Relaxed structures from a DFT study of these cases:
- HfCl4 adsorbed on a full inhibitor layer of methanesulfonic acid (bound by MeSO3H → CH3SO3* + ½ H2; 5.4 per nm²) on bare Cu(111)
- the reaction HfCl4 → HfCl3* + Cl* at a full inhibitor layer of methanesulfonic acid (bound by MeSO3H → CH3SO3* + ½ H2; 5.4 per nm²) on bare Cu(111)
- the reaction [CH3O3S]* + HfCl4 → Cl* + [CH3O3S]HfCl3* at a full inhibitor layer of methanesulfonic acid (bound by MeSO3H → CH3SO3* + ½ H2; 5.4 per nm²) on bare Cu(111)
- HfCl4 adsorbed on a full inhibitor layer of methanesulfonic acid (bound by MeSO3H → CH3SO3* + ½ H2; 5.4 per nm²), less one molecule per cell, on bare Cu(111)

They can include metastable forms and reference structures, such as a clean host or a free molecule. Learned potentials proposed many of the starting structures, and made any amorphous part.

A slab (C7Cl4Cu108H21HfO21S7), relaxed in r2SCAN+rVV10 with the first 54 atoms held:
169
Lattice="13.0813 0 0 -6.5407 11.3288 0 0 0 25" pbc="T T F"
Cu 2.907 0 6
Cu 7.267 0 6
Cu 11.628 0 6
Cu 0.727 1.259 6
Cu 5.087 1.259 6
Cu 9.448 1.259 6
Cu -1.454 2.518 6
Cu 2.907 2.518 6
Cu 7.267 2.518 6
Cu 0.727 3.776 6
Cu 5.087 3.776 6
Cu 9.448 3.776 6
Cu -1.454 5.035 6
Cu 2.907 5.035 6
Cu 7.267 5.035 6
Cu -3.634 6.294 6
Cu 0.727 6.294 6
Cu 5.087 6.294 6
Cu -1.454 7.553 6
Cu 2.907 7.553 6
Cu 7.267 7.553 6
Cu -3.634 8.811 6
Cu 0.727 8.811 6
Cu 5.087 8.811 6
Cu -5.814 10.07 6
Cu -1.453 10.07 6
Cu 2.907 10.07 6
Cu 1.454 0 8.056
Cu 5.814 0 8.056
Cu 10.174 0 8.056
Cu -0.727 1.259 8.056
Cu 3.634 1.259 8.056
Cu 7.994 1.259 8.056
Cu 1.454 2.518 8.056
Cu 5.814 2.518 8.056
Cu 10.174 2.518 8.056
Cu -0.727 3.776 8.056
Cu 3.634 3.776 8.056
Cu 7.994 3.776 8.056
Cu -2.907 5.035 8.056
Cu 1.454 5.035 8.056
Cu 5.814 5.035 8.056
Cu -0.727 6.294 8.056
Cu 3.634 6.294 8.056
Cu 7.994 6.294 8.056
Cu -2.907 7.553 8.056
Cu 1.454 7.553 8.056
Cu 5.814 7.553 8.056
Cu -5.087 8.811 8.056
Cu -0.727 8.811 8.056
Cu 3.634 8.811 8.056
Cu -2.907 10.07 8.056
Cu 1.454 10.07 8.056
Cu 5.814 10.07 8.056
Cu 13.063 0.001 10.092
Cu 6.532 1.243 10.131
Cu 10.891 1.247 10.13
Cu 2.171 1.265 10.096
Cu -0.011 2.506 10.135
Cu 4.359 2.508 10.141
Cu 8.714 2.496 10.084
Cu 2.164 3.765 10.103
Cu 6.538 3.766 10.129
Cu 10.896 3.752 10.137
Cu -0.014 5.007 10.136
Cu 4.342 4.995 10.103
Cu 8.716 5.005 10.093
Cu -2.167 6.274 10.102
Cu 2.173 6.271 10.132
Cu 6.555 6.29 10.095
Cu -0.015 7.52 10.095
Cu 4.332 7.534 10.062
Cu 8.704 7.558 10.117
Cu -2.202 8.779 10.095
Cu 2.185 8.786 10.104
Cu 6.528 8.79 10.075
Cu -4.367 10.056 10.073
Cu 0.005 10.062 10.071
Cu 4.335 10.068 10.097
Cu -2.183 11.327 10.062
Cu 2.164 11.31 10.135
Cu 5.077 6.28 12.025
Cu 5.072 8.764 12.041
Cu -1.463 10.058 12.019
Cu 7.245 10.051 12.045
Cu 0.779 1.211 12.128
Cu 9.431 1.229 12.13
Cu 2.919 2.489 12.147
Cu 7.252 2.488 12.133
Cu 9.418 3.766 12.127
Cu 7.284 5.073 12.128
Cu 0.721 6.287 12.124
Cu 9.44 6.299 12.053
Cu 0.704 8.791 12.054
Cu -3.633 11.303 12.052
Cu 5.064 11.25 12.134
Cu 5.049 1.237 12.162
Cu 11.627 2.495 12.178
Cu 0.719 3.758 12.165
Cu 5.118 3.775 12.193
Cu -1.512 5.005 12.177
Cu 2.933 5.012 12.169
Cu 2.915 7.513 12.165
Cu -1.489 7.594 12.156
Cu 7.244 7.57 12.195
Cu -3.644 8.825 12.164
Cu 2.877 10.039 12.159
Cu 0.683 11.284 12.175
O 2.257 3.723 13.75
Cl 8.664 2.403 14.134
O 0.594 6.216 14.115
O 3.183 7.586 14.137
O -3.831 9.383 14.133
O 2.844 9.987 14.131
O 4.698 0.719 14.191
O 0.818 1.08 14.172
O 11.758 2.264 14.19
O -1.639 5.219 14.235
O 7.327 5.308 14.164
O -1.38 7.639 14.241
O 7.096 8.239 14.173
O 0.389 11.066 14.226
O 5.281 11.154 14.163
O 5.32 3.917 14.294
S -0.594 1.062 14.627
S -0.775 6.345 14.644
S 5.831 0.279 15.014
S 6.264 4.77 15.016
H 4.859 6.612 14.971
S -4.881 8.791 15.006
S 2.793 8.767 14.968
H -3.778 6.687 15.076
S 2.106 3.851 15.297
H -1.587 9.519 15.477
H 2.567 1.555 15.575
O 0.718 3.685 15.65
H 5.05 8.977 15.597
H 4.035 2.579 15.709
C 5.42 6.097 15.749
O 1.552 8.6 15.675
O 2.754 5.051 15.751
C -4.104 7.421 15.811
O 6.272 1.401 15.893
C 2.987 2.478 15.967
O -5.344 9.686 16.032
C 4.105 8.931 16.135
C -1.26 10.352 16.1
O 6.857 4.058 16.177
H 6.161 6.749 16.201
C 12.467 1.021 16.374
C -0.642 6.337 16.389
H -3.256 7.833 16.354
H 4.725 5.683 16.475
H 8.273 6.975 16.51
H -0.165 5.395 16.65
H -0.053 0.137 16.673
H 11.422 0.963 16.677
H -0.16 1.947 16.718
H -0.017 7.188 16.654
H 3.936 9.849 16.687
H -0.4 10.068 16.707
H -2.077 10.753 16.699
Hf 7.906 2.378 16.847
H -1.643 6.393 16.809
H 4.051 8.074 16.804
H 2.846 2.549 17.046
Cl 9.875 3.651 17.121
Cl 8.855 0.25 17.207
Cl 6.886 2.589 18.93

A slab (C7Cu108H21O21S7), relaxed in r2SCAN+rVV10 with the first 54 atoms held:
164
Lattice="13.0813 0 0 -6.5407 11.3288 0 0 0 25" pbc="T T F"
Cu 2.907 0 6
Cu 7.267 0 6
Cu 11.628 0 6
Cu 0.727 1.259 6
Cu 5.087 1.259 6
Cu 9.448 1.259 6
Cu -1.454 2.518 6
Cu 2.907 2.518 6
Cu 7.267 2.518 6
Cu 0.727 3.776 6
Cu 5.087 3.776 6
Cu 9.448 3.776 6
Cu -1.454 5.035 6
Cu 2.907 5.035 6
Cu 7.267 5.035 6
Cu -3.634 6.294 6
Cu 0.727 6.294 6
Cu 5.087 6.294 6
Cu -1.454 7.553 6
Cu 2.907 7.553 6
Cu 7.267 7.553 6
Cu -3.634 8.811 6
Cu 0.727 8.811 6
Cu 5.087 8.811 6
Cu -5.814 10.07 6
Cu -1.453 10.07 6
Cu 2.907 10.07 6
Cu 1.454 0 8.056
Cu 5.814 0 8.056
Cu 10.174 0 8.056
Cu -0.727 1.259 8.056
Cu 3.634 1.259 8.056
Cu 7.994 1.259 8.056
Cu 1.454 2.518 8.056
Cu 5.814 2.518 8.056
Cu 10.174 2.518 8.056
Cu -0.727 3.776 8.056
Cu 3.634 3.776 8.056
Cu 7.994 3.776 8.056
Cu -2.907 5.035 8.056
Cu 1.454 5.035 8.056
Cu 5.814 5.035 8.056
Cu -0.727 6.294 8.056
Cu 3.634 6.294 8.056
Cu 7.994 6.294 8.056
Cu -2.907 7.553 8.056
Cu 1.454 7.553 8.056
Cu 5.814 7.553 8.056
Cu -5.087 8.811 8.056
Cu -0.727 8.811 8.056
Cu 3.634 8.811 8.056
Cu -2.907 10.07 8.056
Cu 1.454 10.07 8.056
Cu 5.814 10.07 8.056
Cu 4.334 0.002 10.085
Cu 2.166 1.252 10.134
Cu 6.513 1.251 10.11
Cu 10.916 1.253 10.101
Cu -0.004 2.507 10.139
Cu 4.349 2.516 10.133
Cu 8.701 2.495 10.078
Cu -2.17 3.769 10.103
Cu 2.169 3.767 10.107
Cu 6.536 3.761 10.134
Cu -0.008 5.013 10.142
Cu 4.348 5.021 10.145
Cu 8.713 5.027 10.072
Cu -2.161 6.283 10.104
Cu 2.169 6.272 10.133
Cu 6.528 6.261 10.107
Cu -0.008 7.529 10.098
Cu 4.349 7.511 10.093
Cu -4.359 7.558 10.086
Cu -2.191 8.798 10.084
Cu 2.195 8.786 10.105
Cu 6.528 8.803 10.074
Cu -4.388 10.065 10.102
Cu 0.008 10.079 10.08
Cu 4.327 10.07 10.108
Cu 2.173 11.3 10.112
Cu 6.527 11.31 10.135
Cu 5.062 8.784 12.035
Cu -1.428 10.077 12.037
Cu 5.024 1.231 12.142
Cu 9.451 1.259 12.06
Cu 7.286 2.482 12.146
Cu 9.429 3.748 12.057
Cu -3.639 6.307 12.059
Cu 0.705 6.303 12.14
Cu 2.903 7.526 12.138
Cu 7.279 7.535 12.068
Cu -1.482 7.613 12.147
Cu -3.636 8.798 12.118
Cu 0.703 8.822 12.057
Cu -3.663 11.286 12.132
Cu 0.72 11.313 12.143
Cu 5.022 11.273 12.147
Cu 0.726 1.217 12.155
Cu 2.888 2.487 12.159
Cu 11.586 2.537 12.161
Cu 0.701 3.767 12.172
Cu 5.11 3.756 12.158
Cu -1.524 5.025 12.177
Cu 2.915 5.018 12.171
Cu 7.357 5.018 12.155
Cu 5.115 6.311 12.175
Cu 2.866 10.049 12.214
Cu 7.203 10.009 12.158
O 2.213 3.771 13.749
O 7.394 1.05 13.957
O -3.489 9.873 13.969
O 4.973 1.048 14.139
O 0.519 6.265 14.14
O 2.992 7.515 14.091
O 11.528 0.018 14.196
O 0.574 1.216 14.178
O 11.542 2.449 14.219
O 5.227 3.936 14.175
O -1.724 5.291 14.242
O 5.507 6.365 14.241
O -1.44 7.709 14.244
O 7.207 9.476 14.174
O 2.531 9.897 14.215
O 7.462 4.912 14.267
S 12.25 1.228 14.636
S 6.046 5.061 14.667
S -0.853 6.409 14.651
H -0.352 9.92 14.74
H 8.826 7.249 14.769
S 6.237 0.942 14.914
S -4.604 9.591 14.931
S 2.763 8.655 15.005
H 5.094 9.027 15.161
S 2.121 3.894 15.304
H 2.503 1.567 15.487
C -4.295 7.977 15.58
C -0.311 10.638 15.559
H 3.999 2.542 15.681
O 0.734 3.796 15.7
O 2.848 5.053 15.752
C 2.943 2.464 15.917
C 4.287 8.856 15.871
O 6.344 1.86 16.015
O 1.74 8.428 15.993
O -4.645 10.505 16.041
H -3.349 8.017 16.112
H 0.588 10.481 16.147
H -1.211 10.561 16.169
H 7.963 7.755 16.258
C 12.284 1.188 16.387
C 5.968 4.999 16.416
C -0.74 6.413 16.398
H 4.44 7.93 16.424
H 4.177 9.703 16.545
H 12.854 0.305 16.672
H 11.252 1.144 16.731
H -0.303 2.102 16.708
H 6.368 4.032 16.715
H 4.915 5.098 16.678
H -0.271 5.47 16.671
H -0.107 7.257 16.667
H 6.564 5.822 16.806
H -1.747 6.494 16.801
H 2.786 2.482 16.996

A slab (C7Cu108H21O21S7), relaxed in r2SCAN+rVV10 with the first 54 atoms held:
164
Lattice="13.0813 0 0 -6.5407 11.3288 0 0 0 25" pbc="T T F"
Cu 2.907 0 6
Cu 7.267 0 6
Cu 11.628 0 6
Cu 0.727 1.259 6
Cu 5.087 1.259 6
Cu 9.448 1.259 6
Cu -1.454 2.518 6
Cu 2.907 2.518 6
Cu 7.267 2.518 6
Cu 0.727 3.776 6
Cu 5.087 3.776 6
Cu 9.448 3.776 6
Cu -1.454 5.035 6
Cu 2.907 5.035 6
Cu 7.267 5.035 6
Cu -3.634 6.294 6
Cu 0.727 6.294 6
Cu 5.087 6.294 6
Cu -1.454 7.553 6
Cu 2.907 7.553 6
Cu 7.267 7.553 6
Cu -3.634 8.811 6
Cu 0.727 8.811 6
Cu 5.087 8.811 6
Cu -5.814 10.07 6
Cu -1.453 10.07 6
Cu 2.907 10.07 6
Cu 1.454 0 8.056
Cu 5.814 0 8.056
Cu 10.174 0 8.056
Cu -0.727 1.259 8.056
Cu 3.634 1.259 8.056
Cu 7.994 1.259 8.056
Cu 1.454 2.518 8.056
Cu 5.814 2.518 8.056
Cu 10.174 2.518 8.056
Cu -0.727 3.776 8.056
Cu 3.634 3.776 8.056
Cu 7.994 3.776 8.056
Cu -2.907 5.035 8.056
Cu 1.454 5.035 8.056
Cu 5.814 5.035 8.056
Cu -0.727 6.294 8.056
Cu 3.634 6.294 8.056
Cu 7.994 6.294 8.056
Cu -2.907 7.553 8.056
Cu 1.454 7.553 8.056
Cu 5.814 7.553 8.056
Cu -5.087 8.811 8.056
Cu -0.727 8.811 8.056
Cu 3.634 8.811 8.056
Cu -2.907 10.07 8.056
Cu 1.454 10.07 8.056
Cu 5.814 10.07 8.056
Cu 6.517 1.241 10.101
Cu 10.905 1.243 10.107
Cu 2.168 1.265 10.103
Cu -0.015 2.506 10.145
Cu 4.358 2.512 10.15
Cu 8.708 2.498 10.07
Cu 2.161 3.765 10.108
Cu 6.525 3.782 10.127
Cu 10.901 3.756 10.119
Cu -0.016 5.009 10.138
Cu 4.339 4.995 10.116
Cu 8.702 5.018 10.089
Cu -2.175 6.274 10.103
Cu 2.174 6.271 10.142
Cu 6.558 6.28 10.126
Cu -0.019 7.521 10.103
Cu 4.335 7.524 10.075
Cu 8.707 7.561 10.12
Cu -2.195 8.797 10.12
Cu 2.186 8.782 10.114
Cu 6.531 8.783 10.077
Cu -0.003 10.045 10.066
Cu -4.367 10.058 10.076
Cu 4.337 10.06 10.098
Cu -2.176 11.321 10.09
Cu 2.171 11.294 10.099
Cu 6.525 11.327 10.094
Cu 5.076 8.76 12.045
Cu 7.244 10.048 12.044
Cu 0.755 1.208 12.142
Cu 9.413 1.253 12.08
Cu 7.275 2.48 12.092
Cu 9.402 3.736 12.081
Cu 0.718 6.275 12.13
Cu 5.083 6.273 12.057
Cu 9.429 6.287 12.058
Cu 0.728 8.764 12.059
Cu -1.461 10.053 12.082
Cu -3.636 11.312 12.06
Cu 0.741 11.317 12.089
Cu 5.052 11.25 12.123
Cu 5.058 1.27 12.174
Cu 2.902 2.486 12.153
Cu 11.577 2.49 12.184
Cu 0.697 3.747 12.169
Cu 5.123 3.783 12.21
Cu -1.532 4.985 12.176
Cu 2.923 5.01 12.178
Cu 7.303 5.037 12.204
Cu 2.928 7.512 12.193
Cu 7.244 7.548 12.202
Cu -1.503 7.564 12.152
Cu -3.652 8.824 12.166
Cu 2.887 10.051 12.168
O 2.21 3.72 13.74
O -0.221 10.334 13.724
O 0.572 6.211 14.117
O -3.876 9.408 14.131
O 2.668 10.018 14.143
O 4.928 0.92 14.184
O 0.705 1.107 14.187
O 11.603 2.231 14.212
O 5.283 3.874 14.191
O 7.453 4.988 14.201
O -1.649 5.19 14.235
O -1.418 7.616 14.235
O 3.135 7.634 14.178
O 7.07 8.226 14.158
O 5.206 11.124 14.162
S 12.377 1.048 14.631
S -0.801 6.331 14.638
S 6.017 0.089 14.749
H 5.198 6.596 14.835
H -3.849 6.683 15.049
S -4.921 8.793 14.998
S 2.695 8.801 14.991
O 7.194 0.797 15.15
S 6.312 4.527 15.053
S 2.079 3.824 15.292
H 2.576 1.53 15.507
H 4.034 2.57 15.625
H 4.933 9.176 15.647
O 0.695 3.631 15.66
C 5.538 5.983 15.667
O 1.472 8.597 15.725
H -2.103 10.025 15.739
O 2.707 5.028 15.762
C -4.126 7.43 15.79
C 2.994 2.449 15.911
O -5.403 9.68 16.025
C -1.22 10.547 16.106
O 6.719 3.727 16.169
C 3.987 9.039 16.168
H 4.681 5.661 16.252
H 6.26 6.525 16.271
H -3.246 7.836 16.285
C 12.355 1.002 16.381
C -0.667 6.316 16.383
H 8.271 7.005 16.52
H -0.454 9.855 16.452
H -0.165 5.384 16.635
H 12.891 0.104 16.682
H 11.31 0.977 16.682
H -0.239 1.912 16.722
H -0.061 7.177 16.656
H 3.732 9.923 16.75
H -1.669 6.351 16.804
H 4.003 8.156 16.805
H -1.475 11.281 16.868
H 2.876 2.491 16.993

A slab (C7Cl4Cu108H21HfO21S7), relaxed in r2SCAN+rVV10 with the first 54 atoms held:
169
Lattice="13.0813 0 0 -6.5407 11.3288 0 0 0 25" pbc="T T F"
Cu 2.907 0 6
Cu 7.267 0 6
Cu 11.628 0 6
Cu 0.727 1.259 6
Cu 5.087 1.259 6
Cu 9.448 1.259 6
Cu -1.454 2.518 6
Cu 2.907 2.518 6
Cu 7.267 2.518 6
Cu 0.727 3.776 6
Cu 5.087 3.776 6
Cu 9.448 3.776 6
Cu -1.454 5.035 6
Cu 2.907 5.035 6
Cu 7.267 5.035 6
Cu -3.634 6.294 6
Cu 0.727 6.294 6
Cu 5.087 6.294 6
Cu -1.454 7.553 6
Cu 2.907 7.553 6
Cu 7.267 7.553 6
Cu -3.634 8.811 6
Cu 0.727 8.811 6
Cu 5.087 8.811 6
Cu -5.814 10.07 6
Cu -1.453 10.07 6
Cu 2.907 10.07 6
Cu 1.454 0 8.056
Cu 5.814 0 8.056
Cu 10.174 0 8.056
Cu -0.727 1.259 8.056
Cu 3.634 1.259 8.056
Cu 7.994 1.259 8.056
Cu 1.454 2.518 8.056
Cu 5.814 2.518 8.056
Cu 10.174 2.518 8.056
Cu -0.727 3.776 8.056
Cu 3.634 3.776 8.056
Cu 7.994 3.776 8.056
Cu -2.907 5.035 8.056
Cu 1.454 5.035 8.056
Cu 5.814 5.035 8.056
Cu -0.727 6.294 8.056
Cu 3.634 6.294 8.056
Cu 7.994 6.294 8.056
Cu -2.907 7.553 8.056
Cu 1.454 7.553 8.056
Cu 5.814 7.553 8.056
Cu -5.087 8.811 8.056
Cu -0.727 8.811 8.056
Cu 3.634 8.811 8.056
Cu -2.907 10.07 8.056
Cu 1.454 10.07 8.056
Cu 5.814 10.07 8.056
Cu 4.353 0.002 10.072
Cu 13.057 0 10.092
Cu 6.533 1.24 10.139
Cu 10.889 1.245 10.131
Cu 2.164 1.258 10.093
Cu -0.009 2.506 10.148
Cu 4.365 2.503 10.133
Cu 8.714 2.493 10.086
Cu 10.902 3.749 10.139
Cu 2.161 3.765 10.136
Cu 6.543 3.763 10.128
Cu -0.009 5.008 10.146
Cu 4.345 4.99 10.101
Cu 8.719 5.002 10.091
Cu -2.168 6.272 10.1
Cu 2.17 6.275 10.135
Cu 6.557 6.286 10.094
Cu -0.02 7.52 10.095
Cu 4.327 7.528 10.066
Cu 8.701 7.558 10.121
Cu -2.209 8.783 10.097
Cu 2.181 8.785 10.108
Cu 6.526 8.788 10.075
Cu -4.37 10.053 10.076
Cu 0 10.062 10.077
Cu 4.33 10.062 10.097
Cu 2.162 11.306 10.14
Cu 5.095 6.285 12.019
Cu 5.075 8.764 12.041
Cu -1.469 10.052 12.031
Cu 7.241 10.051 12.043
Cu 0.763 1.201 12.136
Cu 9.424 1.225 12.134
Cu 2.925 2.469 12.108
Cu 7.26 2.481 12.138
Cu 9.418 3.763 12.125
Cu 7.291 5.074 12.128
Cu 0.717 6.299 12.133
Cu 9.435 6.299 12.053
Cu -1.506 7.597 12.148
Cu 0.695 8.792 12.055
Cu 5.05 11.238 12.13
Cu -3.637 11.287 12.055
Cu 5.069 1.211 12.174
Cu 11.608 2.483 12.184
Cu 0.694 3.761 12.203
Cu 5.13 3.766 12.183
Cu -1.521 5.013 12.172
Cu 2.944 5.036 12.151
Cu 2.922 7.537 12.173
Cu 7.242 7.57 12.2
Cu -3.657 8.823 12.183
Cu 2.871 10.037 12.174
Cu 0.687 11.274 12.194
O 2.986 2.51 14.103
O 0.561 6.414 14.134
O 4.736 0.624 14.206
O 0.754 0.958 14.176
O 11.715 2.202 14.197
Cl 8.674 2.387 14.166
O 2.989 4.943 14.207
O -1.597 5.23 14.221
O 7.389 5.307 14.182
O 3.197 7.611 14.154
O 7.055 8.185 14.19
O -3.893 9.365 14.16
O 2.807 9.992 14.156
O 5.189 11.096 14.182
O 0.886 3.727 14.343
O 5.503 3.756 14.281
O -1.515 7.661 14.288
O 0.448 11.048 14.263
S 12.43 0.988 14.624
S 2.32 3.705 14.635
S -0.816 6.409 14.643
H 4.857 6.509 14.848
S 5.871 0.24 15.04
S 6.338 4.705 15.004
S -4.939 8.765 15.027
S 2.831 8.782 15.002
H -3.803 6.682 15.137
H 5.12 8.973 15.534
H -1.515 9.477 15.54
C 5.361 5.992 15.662
O 1.64 8.585 15.79
O 6.289 1.382 15.915
C -4.158 7.413 15.86
O -5.432 9.655 16.046
C 4.196 8.961 16.106
C -1.194 10.322 16.15
O 6.928 4.083 16.22
H 6.028 6.664 16.195
H 4.626 5.553 16.332
C 12.434 1.003 16.374
C 2.524 3.589 16.38
C -0.674 6.319 16.389
H -3.332 7.842 16.424
H 8.205 6.96 16.54
H 3.588 3.465 16.576
H -0.195 5.366 16.606
H 4.065 9.895 16.642
H -0.051 0.155 16.704
H 11.399 0.939 16.708
H -0.222 1.956 16.683
H 1.986 2.705 16.717
H -0.057 7.158 16.707
H -2.014 10.723 16.742
Hf 7.931 2.342 16.84
H 2.136 4.494 16.844
H -1.67 6.33 16.826
H 4.157 8.126 16.804
H -0.33 10.058 16.76
Cl 9.924 3.597 17.147
Cl 8.879 0.221 17.258
Cl 6.899 2.584 18.924

A slab (C7Cl4Cu108H21HfO21S7), relaxed in r2SCAN+rVV10 with the first 54 atoms held:
169
Lattice="13.0813 0 0 -6.5407 11.3288 0 0 0 25" pbc="T T F"
Cu 2.907 0 6
Cu 7.267 0 6
Cu 11.628 0 6
Cu 0.727 1.259 6
Cu 5.087 1.259 6
Cu 9.448 1.259 6
Cu -1.454 2.518 6
Cu 2.907 2.518 6
Cu 7.267 2.518 6
Cu 0.727 3.776 6
Cu 5.087 3.776 6
Cu 9.448 3.776 6
Cu -1.454 5.035 6
Cu 2.907 5.035 6
Cu 7.267 5.035 6
Cu -3.634 6.294 6
Cu 0.727 6.294 6
Cu 5.087 6.294 6
Cu -1.454 7.553 6
Cu 2.907 7.553 6
Cu 7.267 7.553 6
Cu -3.634 8.811 6
Cu 0.727 8.811 6
Cu 5.087 8.811 6
Cu -5.814 10.07 6
Cu -1.453 10.07 6
Cu 2.907 10.07 6
Cu 1.454 0 8.056
Cu 5.814 0 8.056
Cu 10.174 0 8.056
Cu -0.727 1.259 8.056
Cu 3.634 1.259 8.056
Cu 7.994 1.259 8.056
Cu 1.454 2.518 8.056
Cu 5.814 2.518 8.056
Cu 10.174 2.518 8.056
Cu -0.727 3.776 8.056
Cu 3.634 3.776 8.056
Cu 7.994 3.776 8.056
Cu -2.907 5.035 8.056
Cu 1.454 5.035 8.056
Cu 5.814 5.035 8.056
Cu -0.727 6.294 8.056
Cu 3.634 6.294 8.056
Cu 7.994 6.294 8.056
Cu -2.907 7.553 8.056
Cu 1.454 7.553 8.056
Cu 5.814 7.553 8.056
Cu -5.087 8.811 8.056
Cu -0.727 8.811 8.056
Cu 3.634 8.811 8.056
Cu -2.907 10.07 8.056
Cu 1.454 10.07 8.056
Cu 5.814 10.07 8.056
Cu 4.356 0.003 10.091
Cu 10.888 1.248 10.128
Cu 2.158 1.253 10.091
Cu 6.527 1.257 10.113
Cu -0.008 2.506 10.148
Cu 4.37 2.501 10.134
Cu 8.712 2.492 10.084
Cu 2.162 3.763 10.134
Cu 6.546 3.766 10.136
Cu 10.909 3.754 10.119
Cu -0.005 5.007 10.148
Cu 4.345 4.987 10.103
Cu 8.717 5.015 10.081
Cu -2.165 6.28 10.1
Cu 2.17 6.272 10.137
Cu 6.559 6.287 10.098
Cu -0.017 7.52 10.103
Cu 4.329 7.524 10.065
Cu 8.705 7.564 10.122
Cu -2.204 8.795 10.118
Cu 2.178 8.784 10.112
Cu 6.525 8.787 10.076
Cu -4.37 10.056 10.079
Cu -0.011 10.056 10.074
Cu 4.323 10.055 10.103
Cu 2.181 11.305 10.116
Cu 6.51 11.326 10.092
Cu 5.097 6.277 12.02
Cu 5.066 8.762 12.045
Cu 7.233 10.048 12.044
Cu 0.742 1.191 12.137
Cu 9.422 1.23 12.142
Cu 2.931 2.448 12.088
Cu 9.418 3.763 12.079
Cu 7.302 5.065 12.138
Cu 0.718 6.299 12.139
Cu 9.437 6.302 12.051
Cu 0.687 8.808 12.07
Cu -1.45 10.067 12.093
Cu 5.023 11.228 12.119
Cu -3.636 11.287 12.064
Cu 0.703 11.289 12.088
Cu 5.094 1.216 12.2
Cu 7.269 2.483 12.151
Cu 11.589 2.493 12.172
Cu 0.698 3.75 12.205
Cu 5.133 3.765 12.188
Cu -1.522 5.008 12.156
Cu 2.944 5.027 12.158
Cu 2.918 7.535 12.159
Cu -1.504 7.6 12.161
Cu 7.243 7.564 12.193
Cu -3.655 8.829 12.189
Cu 2.841 10.04 12.214
O 5.236 0.437 14.129
O 3.02 2.441 14.065
O 0.551 6.363 14.141
O 3.208 7.624 14.124
O 0.631 0.911 14.153
Cl 8.406 1.942 14.21
O 11.645 2.247 14.185
O 3.006 4.88 14.206
O -1.602 5.174 14.193
O 7.452 5.209 14.185
O 7.058 8.13 14.161
O -3.924 9.371 14.155
O 2.432 9.919 14.22
O 5.006 11.146 14.165
O 0.914 3.652 14.317
O 5.52 3.715 14.263
O -1.532 7.605 14.28
S 12.312 1.004 14.61
S 2.348 3.63 14.623
S -0.832 6.352 14.637
H 4.909 6.478 14.77
S 6.365 4.652 14.997
S 2.755 8.716 15.034
S -4.976 8.767 15.016
H -3.815 6.707 15.196
H 5.06 9.111 15.404
S 5.096 0.419 15.601
C 5.394 5.973 15.603
H -1.532 9.443 15.64
H 0.152 10.029 15.75
C -4.18 7.456 15.896
O 1.689 8.336 15.924
C 4.174 9.046 16.029
O -5.536 9.661 15.99
O 3.785 0.643 16.124
H 6.057 6.654 16.129
C -0.868 10.173 16.099
O 6.082 1.398 16.193
O 6.907 4.039 16.231
H 4.64 5.558 16.269
C 12.338 1.006 16.358
C 2.539 3.493 16.362
C -0.726 6.245 16.384
H -3.363 7.913 16.451
H 3.605 3.407 16.57
H -0.244 5.294 16.601
H 8.185 7.016 16.588
H 4.001 9.976 16.56
H 12.923 0.142 16.671
H 11.308 0.969 16.71
H -0.283 1.942 16.666
H 2.052 2.573 16.676
H -0.125 7.084 16.728
H 4.241 8.223 16.738
H 2.106 4.376 16.829
H -1.734 6.243 16.793
Hf 7.799 2.254 16.943
Cl 9.854 3.465 17.008
H -0.908 10.131 17.187
Cl 8.731 0.132 17.418
Cl 6.968 2.706 19.074
